Relaxed point defects in Mg2Hf3Se8 (P213)

Each is one defect in a periodic cell, named by the atoms that it adds and removes. Nearby atoms may have rearranged, and its site needn't be the most stable one. Unless it was free, the lattice is the bulk crystal's, which may come from another functional.

One interstitial Cu atom (CuHf12Mg8Se32), relaxed in r2SCAN+rVV10 with the lattice free:
53
Lattice="10.9518 -0.0025 0.0025 -0.0025 10.9518 -0.0025 0.0025 -0.0025 10.9518" pbc="T T T"
Hf 6.736 1.328 1.244
Hf 4.117 9.671 1.25
Se 1.404 4.139 1.299
Mg 9.625 4.105 1.29
Hf 1.311 6.747 1.29
Se 9.629 6.857 1.304
Se 6.81 9.586 1.326
Se 4.134 1.304 1.405
Se 6.899 3.983 1.445
Se 4.025 6.917 1.432
Se 1.462 9.47 1.413
Se 9.461 1.395 1.472
Cu 8.21 8.187 2.726
Se 6.918 1.42 3.998
Se 9.451 4.003 4.017
Se 1.441 6.898 3.965
Se 4.05 9.444 3.975
Hf 9.664 1.304 4.137
Se 1.301 1.405 4.12
Se 4.113 4.11 4.094
Se 6.787 6.767 4.055
Mg 1.339 9.625 4.139
Se 9.539 9.609 4.145
Hf 6.777 4.133 4.168
Hf 4.14 6.779 4.178
Mg 10.941 5.456 5.457
Mg 5.436 10.928 5.476
Hf 1.303 1.251 6.727
Se 9.58 1.331 6.805
Se 6.785 4.041 6.776
Hf 4.196 4.185 6.769
Se 4.042 6.792 6.766
Mg 6.774 6.771 6.807
Hf 9.652 9.62 6.779
Se 3.969 1.458 6.887
Se 1.449 3.998 6.915
Se 9.501 6.945 6.909
Se 6.929 9.497 6.93
Se 1.308 9.614 6.87
Se 3.989 4.026 9.435
Se 1.421 1.478 9.454
Se 9.607 4.144 9.51
Se 6.955 6.935 9.518
Se 9.481 9.478 9.493
Mg 4.15 1.297 9.616
Se 6.891 1.311 9.611
Hf 9.62 6.732 9.608
Se 1.337 6.818 9.579
Se 4.143 9.507 9.599
Hf 6.728 9.66 9.585
Hf 1.262 4.144 9.662
Mg 0.013 0.009 10.936
Mg 5.471 5.434 10.904
